Relaxed structures from a DFT study of the reaction Si-H* + HfBr4 → Si-HfBr3* + HBr (ligand exchange on a hydrogen-ended surface) on Si(100)-(2×1), with one H on each dimer atom

They can include metastable forms and reference structures, such as a clean host or a free molecule. Learned potentials proposed many of the starting structures, and made any amorphous part.

A slab (Br4H24HfSi56), relaxed in r2SCAN+rVV10 with the first 32 atoms held:
85
Lattice="10.8715 0 0 0 10.8715 0 0 0 27.5" pbc="T T F"
H 0.806 0.806 6.005
H 6.239 0.804 6
H 1.912 1.912 6.005
H 7.35 1.914 6
H 3.524 3.524 6.005
H 8.957 3.522 6
H 4.63 4.63 6.005
H 10.068 4.632 6
H 0.804 6.239 6
H 6.242 6.242 6.005
H 7.348 7.348 6.005
H 1.914 7.35 6
H 3.522 8.957 6
H 8.959 8.959 6.005
H 4.632 10.068 6
H 10.066 10.066 6.005
Si 0 0 6.928
Si 5.436 0 6.928
Si 2.718 2.718 6.928
Si 8.154 2.718 6.928
Si 0 5.436 6.928
Si 5.436 5.436 6.928
Si 2.718 8.154 6.928
Si 8.154 8.154 6.928
Si 4.077 1.359 8.287
Si 9.513 1.359 8.287
Si 1.359 4.077 8.287
Si 6.795 4.077 8.287
Si 4.077 6.795 8.287
Si 9.513 6.795 8.287
Si 1.359 9.513 8.287
Si 6.795 9.513 8.287
Si 8.129 0.024 9.643
Si 5.462 2.692 9.643
Si 10.848 2.741 9.644
Si 8.176 5.414 9.643
Si 2.697 5.457 9.643
Si 0.022 8.132 9.644
Si 5.412 8.178 9.644
Si 2.74 10.849 9.643
Si 1.359 1.36 10.919
Si 4.081 4.073 10.914
Si 6.794 6.795 10.919
Si 9.51 9.516 10.919
Si 6.797 1.357 11.087
Si 9.509 4.077 11.084
Si 1.36 6.794 11.079
Si 4.077 9.516 11.084
Si 10.868 0.003 12.236
Si 2.726 2.713 12.231
Si 5.44 5.428 12.231
Si 8.151 8.157 12.235
Si 5.434 0.004 12.49
Si 8.15 2.72 12.49
Si 0 5.435 12.478
Si 2.718 8.153 12.478
Si 9.596 1.301 13.734
Si 4.004 1.437 13.737
Si 1.439 4.001 13.71
Si 6.717 4.149 13.737
Si 4.152 6.714 13.711
Si 9.438 6.87 13.718
Si 6.853 9.429 13.733
Si 1.284 9.587 13.719
Si 2.212 0.5 14.939
Si 0.532 2.213 14.941
Si 3.216 4.937 14.935
Si 7.654 5.942 14.939
Si 5.941 7.622 14.941
Si 10.377 8.648 14.945
Si 8.674 10.351 14.899
Si 4.916 3.238 14.952
H 2.553 0.12 16.34
H 0.21 2.598 16.342
H 2.832 5.321 16.325
H 8.034 5.602 16.34
H 5.556 7.945 16.342
H 10.747 8.277 16.34
H 8.282 10.744 16.307
H 5.267 2.886 16.356
Br 8.322 2.717 17.415
Br 5.45 10.706 17.427
Hf 7.559 0.609 18.435
Br 9.278 9.775 18.903
Br 6.861 1.312 20.674

A slab (Br4H24HfSi56), relaxed in r2SCAN+rVV10 with the first 32 atoms held:
85
Lattice="10.8715 0 0 0 10.8715 0 0 0 27.5" pbc="T T F"
H 0.806 0.806 6.005
H 6.239 0.804 6
H 1.912 1.912 6.005
H 7.35 1.914 6
H 3.524 3.524 6.005
H 8.957 3.522 6
H 4.63 4.63 6.005
H 10.068 4.632 6
H 0.804 6.239 6
H 6.242 6.242 6.005
H 7.348 7.348 6.005
H 1.914 7.35 6
H 3.522 8.957 6
H 8.959 8.959 6.005
H 4.632 10.068 6
H 10.066 10.066 6.005
Si 0 0 6.928
Si 5.436 0 6.928
Si 2.718 2.718 6.928
Si 8.154 2.718 6.928
Si 0 5.436 6.928
Si 5.436 5.436 6.928
Si 2.718 8.154 6.928
Si 8.154 8.154 6.928
Si 4.077 1.359 8.287
Si 9.513 1.359 8.287
Si 1.359 4.077 8.287
Si 6.795 4.077 8.287
Si 4.077 6.795 8.287
Si 9.513 6.795 8.287
Si 1.359 9.513 8.287
Si 6.795 9.513 8.287
Si 8.132 0.022 9.645
Si 5.462 2.691 9.642
Si 10.848 2.74 9.642
Si 8.177 5.412 9.644
Si 2.693 5.461 9.642
Si 0.02 8.133 9.644
Si 5.413 8.178 9.642
Si 2.742 10.848 9.644
Si 1.357 1.358 10.918
Si 4.078 4.075 10.906
Si 6.796 6.798 10.917
Si 9.512 9.513 10.926
Si 6.797 1.356 11.087
Si 9.511 4.072 11.084
Si 1.356 6.798 11.082
Si 4.081 9.515 11.084
Si 0.001 0 12.243
Si 2.722 2.718 12.223
Si 5.434 5.433 12.219
Si 8.153 8.153 12.244
Si 5.44 0.001 12.493
Si 8.153 2.714 12.491
Si 10.868 5.434 12.479
Si 2.719 8.158 12.478
Si 9.596 1.288 13.745
Si 3.999 1.441 13.722
Si 1.438 4.002 13.707
Si 6.712 4.155 13.716
Si 4.152 6.716 13.704
Si 9.433 6.86 13.729
Si 6.865 9.429 13.747
Si 1.294 9.592 13.729
Si 0.519 2.227 14.948
Si 4.919 3.237 14.935
Si 3.218 4.937 14.929
Si 7.638 5.933 14.949
Si 5.926 7.632 14.948
Si 10.394 8.631 14.946
Si 8.694 10.331 14.933
Si 2.218 0.515 14.951
H 2.625 0.139 16.336
H 0.145 2.656 16.325
H 5.284 2.873 16.334
H 2.838 5.32 16.321
H 8.014 5.524 16.333
H 5.491 8.003 16.323
H 10.777 8.248 16.334
H 8.329 10.698 16.354
Br 10.846 0.193 18.222
Br 7.974 8.151 18.199
Br 6.805 1.264 18.393
Hf 8.546 10.454 18.846
Br 8.626 10.363 21.287

A slab (Br4H24HfSi56), relaxed in r2SCAN+rVV10 with the first 32 atoms held:
85
Lattice="10.8715 0 0 0 10.8715 0 0 0 27.5" pbc="T T F"
H 0.806 0.806 6.006
H 6.239 0.804 6
H 1.912 1.912 6.006
H 7.35 1.914 6
H 3.524 3.524 6.006
H 8.957 3.522 6
H 4.63 4.63 6.006
H 10.068 4.632 6
H 0.804 6.239 6
H 6.242 6.242 6.006
H 7.348 7.348 6.006
H 1.914 7.35 6
H 3.522 8.957 6
H 8.959 8.959 6.006
H 4.632 10.068 6
H 10.066 10.066 6.006
Si 0 0 6.928
Si 5.436 0 6.928
Si 2.718 2.718 6.928
Si 8.154 2.718 6.928
Si 0 5.436 6.928
Si 5.436 5.436 6.928
Si 2.718 8.154 6.928
Si 8.154 8.154 6.928
Si 4.077 1.359 8.287
Si 9.513 1.359 8.287
Si 1.359 4.077 8.287
Si 6.795 4.077 8.287
Si 4.077 6.795 8.287
Si 9.513 6.795 8.287
Si 1.359 9.513 8.287
Si 6.795 9.513 8.287
Si 8.132 0.025 9.645
Si 5.463 2.693 9.643
Si 10.845 2.74 9.643
Si 8.176 5.413 9.644
Si 2.696 5.46 9.643
Si 0.022 8.133 9.645
Si 5.412 8.176 9.643
Si 2.741 10.849 9.643
Si 1.355 1.357 10.916
Si 4.082 4.077 10.913
Si 6.792 6.794 10.919
Si 9.513 9.518 10.922
Si 6.801 1.362 11.089
Si 9.506 4.071 11.085
Si 1.358 6.795 11.081
Si 4.08 9.515 11.082
Si 0.003 0 12.245
Si 2.717 2.719 12.219
Si 5.442 5.427 12.237
Si 8.148 8.159 12.231
Si 5.439 0.006 12.483
Si 8.152 2.719 12.505
Si 10.867 5.43 12.473
Si 2.72 8.155 12.477
Si 9.606 1.296 13.749
Si 3.998 1.44 13.71
Si 1.434 3.999 13.708
Si 4.152 6.718 13.711
Si 9.429 6.862 13.706
Si 6.862 9.438 13.735
Si 1.294 9.585 13.73
Si 6.713 4.151 13.753
Si 2.23 0.503 14.945
Si 4.897 3.232 14.944
Si 3.209 4.941 14.929
Si 7.644 5.957 14.949
Si 5.93 7.644 14.943
Si 10.387 8.62 14.934
Si 8.7 10.333 14.91
Si 0.539 2.213 14.955
H 2.638 0.132 16.331
H 0.201 2.62 16.347
H 5.208 2.847 16.349
H 2.824 5.319 16.321
H 8.036 5.625 16.348
H 5.527 8.006 16.331
H 10.741 8.211 16.321
H 8.328 10.694 16.332
Br 8.052 2.685 17.255
Br 10.807 10.679 18.237
Hf 8.508 0.635 18.546
Br 6.716 9.815 18.588
Br 8.529 1.459 20.85

A slab (Br3H23HfSi56), relaxed in r2SCAN+rVV10 with the first 32 atoms held:
83
Lattice="10.8715 0 0 0 10.8715 0 0 0 27.5" pbc="T T F"
H 0.806 0.806 6.005
H 6.239 0.804 6
H 1.912 1.912 6.005
H 7.35 1.914 6
H 3.524 3.524 6.005
H 8.957 3.522 6
H 4.63 4.63 6.005
H 10.068 4.632 6
H 0.804 6.239 6
H 6.242 6.242 6.005
H 7.348 7.348 6.005
H 1.914 7.35 6
H 3.522 8.957 6
H 8.959 8.959 6.005
H 4.632 10.068 6
H 10.066 10.066 6.005
Si 0 0 6.928
Si 5.436 0 6.928
Si 2.718 2.718 6.928
Si 8.154 2.718 6.928
Si 0 5.436 6.928
Si 5.436 5.436 6.928
Si 2.718 8.154 6.928
Si 8.154 8.154 6.928
Si 4.077 1.359 8.287
Si 9.513 1.359 8.287
Si 1.359 4.077 8.287
Si 6.795 4.077 8.287
Si 4.077 6.795 8.287
Si 9.513 6.795 8.287
Si 1.359 9.513 8.287
Si 6.795 9.513 8.287
Si 8.131 0.023 9.646
Si 5.461 2.692 9.642
Si 10.848 2.741 9.642
Si 8.177 5.41 9.643
Si 2.693 5.461 9.643
Si 0.019 8.134 9.644
Si 5.413 8.177 9.642
Si 2.744 10.848 9.643
Si 1.36 1.359 10.913
Si 4.078 4.076 10.909
Si 6.794 6.793 10.914
Si 9.511 9.514 10.926
Si 6.796 1.358 11.088
Si 9.51 4.072 11.086
Si 1.354 6.799 11.082
Si 4.082 9.515 11.086
Si 0.003 0.004 12.236
Si 2.72 2.719 12.223
Si 5.435 5.432 12.224
Si 8.148 8.152 12.236
Si 5.439 0.003 12.495
Si 8.151 2.714 12.496
Si 10.865 5.438 12.48
Si 2.715 8.159 12.48
Si 9.598 1.28 13.735
Si 3.998 1.443 13.722
Si 1.436 4.005 13.707
Si 6.711 4.155 13.727
Si 4.149 6.717 13.706
Si 9.421 6.864 13.726
Si 6.872 9.428 13.737
Si 1.29 9.602 13.729
Si 0.514 2.229 14.942
Si 4.915 3.237 14.94
Si 3.215 4.938 14.931
Si 5.923 7.64 14.943
Si 10.363 8.66 14.92
Si 2.215 0.521 14.952
Si 7.632 5.94 14.954
Si 8.647 10.38 14.986
H 2.618 0.143 16.337
H 0.134 2.645 16.324
H 5.276 2.871 16.339
H 2.834 5.32 16.323
H 8.013 5.545 16.341
H 5.503 8.018 16.323
H 10.752 8.262 16.31
Hf 8.617 10.443 17.629
Br 7.005 1.286 18.285
Br 0.014 0.159 18.353
Br 7.927 8.212 18.376

A slab (Br3H23HfSi56), relaxed in r2SCAN+rVV10 with the first 32 atoms held:
83
Lattice="10.8715 0 0 0 10.8715 0 0 0 27.5" pbc="T T F"
H 0.806 0.806 6.005
H 6.239 0.804 6
H 1.912 1.912 6.005
H 7.35 1.914 6
H 3.524 3.524 6.005
H 8.957 3.522 6
H 4.63 4.63 6.005
H 10.068 4.632 6
H 0.804 6.239 6
H 6.242 6.242 6.005
H 7.348 7.348 6.005
H 1.914 7.35 6
H 3.522 8.957 6
H 8.959 8.959 6.005
H 4.632 10.068 6
H 10.066 10.066 6.005
Si 0 0 6.928
Si 5.436 0 6.928
Si 2.718 2.718 6.928
Si 8.154 2.718 6.928
Si 0 5.436 6.928
Si 5.436 5.436 6.928
Si 2.718 8.154 6.928
Si 8.154 8.154 6.928
Si 4.077 1.359 8.287
Si 9.513 1.359 8.287
Si 1.359 4.077 8.287
Si 6.795 4.077 8.287
Si 4.077 6.795 8.287
Si 9.513 6.795 8.287
Si 1.359 9.513 8.287
Si 6.795 9.513 8.287
Si 8.129 0.023 9.645
Si 5.46 2.693 9.643
Si 10.85 2.741 9.643
Si 8.178 5.408 9.642
Si 2.693 5.459 9.643
Si 0.021 8.134 9.643
Si 5.413 8.179 9.642
Si 2.742 10.849 9.645
Si 1.36 1.362 10.919
Si 4.076 4.073 10.913
Si 6.795 6.792 10.909
Si 9.51 9.514 10.921
Si 6.793 1.356 11.089
Si 9.511 4.072 11.086
Si 1.357 6.798 11.081
Si 4.083 9.518 11.086
Si 10.865 0.009 12.235
Si 2.725 2.713 12.236
Si 5.432 5.438 12.22
Si 8.154 8.144 12.23
Si 5.44 0.002 12.502
Si 8.149 2.714 12.491
Si 10.869 5.437 12.479
Si 2.718 8.162 12.475
Si 9.587 1.283 13.742
Si 4.004 1.44 13.748
Si 1.435 4.003 13.711
Si 6.712 4.16 13.713
Si 4.149 6.722 13.709
Si 9.433 6.866 13.727
Si 6.883 9.424 13.725
Si 1.287 9.603 13.713
Si 0.508 2.226 14.945
Si 4.92 3.255 14.941
Si 3.213 4.945 14.931
Si 7.643 5.934 14.944
Si 5.938 7.635 14.936
Si 10.379 8.66 14.926
Si 2.203 0.514 14.952
Si 8.655 10.366 14.987
H 2.556 0.124 16.349
H 0.146 2.63 16.334
H 5.303 2.932 16.344
H 2.834 5.328 16.324
H 8.015 5.532 16.332
H 5.542 8.004 16.328
H 10.801 8.276 16.305
Hf 7.944 10.423 17.544
Br 5.595 0.237 17.624
Br 8.245 8.14 18.386
Br 9.446 1.151 18.62

A slab (Br3H23HfSi56), relaxed in r2SCAN+rVV10 with the first 32 atoms held:
83
Lattice="10.8715 0 0 0 10.8715 0 0 0 27.5" pbc="T T F"
H 0.806 0.806 6.005
H 6.239 0.804 6
H 1.912 1.912 6.005
H 7.35 1.914 6
H 3.524 3.524 6.005
H 8.957 3.522 6
H 4.63 4.63 6.005
H 10.068 4.632 6
H 0.804 6.239 6
H 6.242 6.242 6.005
H 7.348 7.348 6.005
H 1.914 7.35 6
H 3.522 8.957 6
H 8.959 8.959 6.005
H 4.632 10.068 6
H 10.066 10.066 6.005
Si 0 0 6.928
Si 5.436 0 6.928
Si 2.718 2.718 6.928
Si 8.154 2.718 6.928
Si 0 5.436 6.928
Si 5.436 5.436 6.928
Si 2.718 8.154 6.928
Si 8.154 8.154 6.928
Si 4.077 1.359 8.287
Si 9.513 1.359 8.287
Si 1.359 4.077 8.287
Si 6.795 4.077 8.287
Si 4.077 6.795 8.287
Si 9.513 6.795 8.287
Si 1.359 9.513 8.287
Si 6.795 9.513 8.287
Si 8.128 0.024 9.643
Si 5.46 2.692 9.642
Si 10.85 2.741 9.644
Si 8.178 5.41 9.642
Si 2.695 5.458 9.643
Si 0.022 8.133 9.642
Si 5.412 8.179 9.644
Si 2.742 10.849 9.645
Si 1.361 1.361 10.92
Si 4.078 4.073 10.914
Si 6.794 6.793 10.913
Si 9.509 9.514 10.917
Si 6.791 1.355 11.087
Si 9.512 4.074 11.085
Si 1.359 6.798 11.079
Si 4.081 9.517 11.089
Si 10.863 0.005 12.231
Si 2.727 2.713 12.236
Si 5.434 5.436 12.225
Si 8.153 8.15 12.23
Si 5.438 0.001 12.503
Si 8.148 2.714 12.486
Si 0 5.441 12.477
Si 2.716 8.159 12.481
Si 9.581 1.281 13.73
Si 4.002 1.437 13.75
Si 1.438 4.007 13.708
Si 6.715 4.154 13.718
Si 4.152 6.72 13.715
Si 9.435 6.872 13.722
Si 6.882 9.428 13.73
Si 1.276 9.597 13.715
Si 2.189 0.515 14.94
Si 0.503 2.227 14.928
Si 4.923 3.248 14.947
Si 3.216 4.941 14.936
Si 7.654 5.932 14.939
Si 5.949 7.628 14.935
Si 10.364 8.665 14.938
Si 8.649 10.379 14.998
H 2.511 0.132 16.345
H 0.154 2.622 16.323
H 5.309 2.918 16.349
H 2.834 5.322 16.328
H 8.028 5.554 16.334
H 5.572 7.968 16.338
H 10.771 8.271 16.319
Br 5.331 10.861 17.424
Hf 7.778 10.858 17.473
Br 8.62 2.189 18.122
Br 8.644 9.014 18.829

A slab (Br3H23HfSi56), relaxed in r2SCAN+rVV10 with the first 32 atoms held:
83
Lattice="10.8715 0 0 0 10.8715 0 0 0 27.5" pbc="T T F"
H 0.806 0.806 6.006
H 6.239 0.804 6
H 1.912 1.912 6.006
H 7.35 1.914 6
H 3.524 3.524 6.006
H 8.957 3.522 6
H 4.63 4.63 6.006
H 10.068 4.632 6
H 0.804 6.239 6
H 6.242 6.242 6.006
H 7.348 7.348 6.006
H 1.914 7.35 6
H 3.522 8.957 6
H 8.959 8.959 6.006
H 4.632 10.068 6
H 10.066 10.066 6.006
Si 0 0 6.928
Si 5.436 0 6.928
Si 2.718 2.718 6.928
Si 8.154 2.718 6.928
Si 0 5.436 6.928
Si 5.436 5.436 6.928
Si 2.718 8.154 6.928
Si 8.154 8.154 6.928
Si 4.077 1.359 8.287
Si 9.513 1.359 8.287
Si 1.359 4.077 8.287
Si 6.795 4.077 8.287
Si 4.077 6.795 8.287
Si 9.513 6.795 8.287
Si 1.359 9.513 8.287
Si 6.795 9.513 8.287
Si 8.131 0.023 9.646
Si 5.461 2.693 9.642
Si 10.848 2.741 9.643
Si 8.178 5.41 9.643
Si 2.692 5.462 9.643
Si 0.02 8.135 9.644
Si 5.413 8.178 9.643
Si 2.744 10.848 9.643
Si 1.361 1.36 10.914
Si 4.078 4.076 10.909
Si 6.794 6.793 10.913
Si 9.511 9.514 10.926
Si 6.796 1.358 11.088
Si 9.511 4.072 11.086
Si 1.354 6.8 11.083
Si 4.082 9.515 11.086
Si 0.003 0.005 12.236
Si 2.721 2.719 12.224
Si 5.435 5.433 12.223
Si 8.149 8.151 12.236
Si 5.44 0.003 12.495
Si 8.152 2.714 12.495
Si 10.866 5.438 12.48
Si 2.716 8.16 12.48
Si 9.598 1.282 13.735
Si 3.998 1.443 13.724
Si 1.436 4.005 13.707
Si 6.712 4.156 13.724
Si 4.149 6.718 13.707
Si 9.422 6.863 13.727
Si 6.872 9.428 13.736
Si 1.291 9.603 13.728
Si 0.514 2.23 14.943
Si 4.916 3.238 14.939
Si 3.216 4.938 14.931
Si 5.924 7.64 14.943
Si 10.364 8.661 14.919
Si 2.215 0.522 14.953
Si 7.633 5.939 14.953
Si 8.647 10.379 14.982
H 2.614 0.142 16.339
H 0.135 2.647 16.324
H 5.281 2.874 16.338
H 2.834 5.321 16.323
H 8.012 5.541 16.339
H 5.505 8.019 16.324
H 10.754 8.271 16.312
Hf 8.607 10.417 17.626
Br 6.947 1.214 18.284
Br 10.857 0.188 18.36
Br 7.959 8.17 18.36

A slab (Br3H23HfSi56), relaxed in r2SCAN+rVV10 with the first 32 atoms held:
83
Lattice="10.8715 0 0 0 10.8715 0 0 0 27.5" pbc="T T F"
H 0.806 0.806 6.006
H 6.239 0.804 6
H 1.912 1.912 6.006
H 7.35 1.914 6
H 3.524 3.524 6.006
H 8.957 3.522 6
H 4.63 4.63 6.006
H 10.068 4.632 6
H 0.804 6.239 6
H 6.242 6.242 6.006
H 7.348 7.348 6.006
H 1.914 7.35 6
H 3.522 8.957 6
H 8.959 8.959 6.006
H 4.632 10.068 6
H 10.066 10.066 6.006
Si 0 0 6.928
Si 5.436 0 6.928
Si 2.718 2.718 6.928
Si 8.154 2.718 6.928
Si 0 5.436 6.928
Si 5.436 5.436 6.928
Si 2.718 8.154 6.928
Si 8.154 8.154 6.928
Si 4.077 1.359 8.287
Si 9.513 1.359 8.287
Si 1.359 4.077 8.287
Si 6.795 4.077 8.287
Si 4.077 6.795 8.287
Si 9.513 6.795 8.287
Si 1.359 9.513 8.287
Si 6.795 9.513 8.287
Si 8.132 0.024 9.646
Si 5.461 2.693 9.643
Si 10.847 2.74 9.643
Si 8.177 5.412 9.645
Si 2.694 5.462 9.643
Si 0.019 8.134 9.644
Si 5.412 8.177 9.643
Si 2.745 10.848 9.643
Si 1.361 1.358 10.911
Si 4.079 4.078 10.911
Si 6.793 6.795 10.917
Si 9.512 9.515 10.925
Si 6.798 1.36 11.089
Si 9.509 4.071 11.086
Si 1.355 6.798 11.082
Si 4.082 9.515 11.087
Si 0.009 0.001 12.234
Si 2.716 2.722 12.221
Si 5.439 5.43 12.229
Si 8.145 8.158 12.238
Si 5.441 0.004 12.494
Si 8.153 2.714 12.499
Si 10.864 5.437 12.478
Si 2.716 8.158 12.48
Si 9.602 1.275 13.728
Si 3.996 1.444 13.714
Si 1.432 4.005 13.711
Si 6.714 4.153 13.738
Si 4.15 6.717 13.706
Si 9.419 6.864 13.719
Si 6.871 9.435 13.745
Si 1.291 9.597 13.732
Si 2.22 0.519 14.947
Si 0.514 2.223 14.943
Si 4.906 3.236 14.938
Si 3.212 4.941 14.93
Si 5.924 7.642 14.943
Si 10.364 8.65 14.924
Si 7.636 5.946 14.957
Si 8.658 10.376 14.987
H 2.635 0.146 16.33
H 0.129 2.626 16.328
H 5.247 2.861 16.34
H 2.832 5.322 16.323
H 5.503 8.007 16.326
H 10.742 8.231 16.308
H 8.021 5.572 16.351
Hf 8.671 10.754 17.61
Br 7.55 2.013 18.034
Br 0.146 10.852 18.318
Br 7.489 8.835 18.559
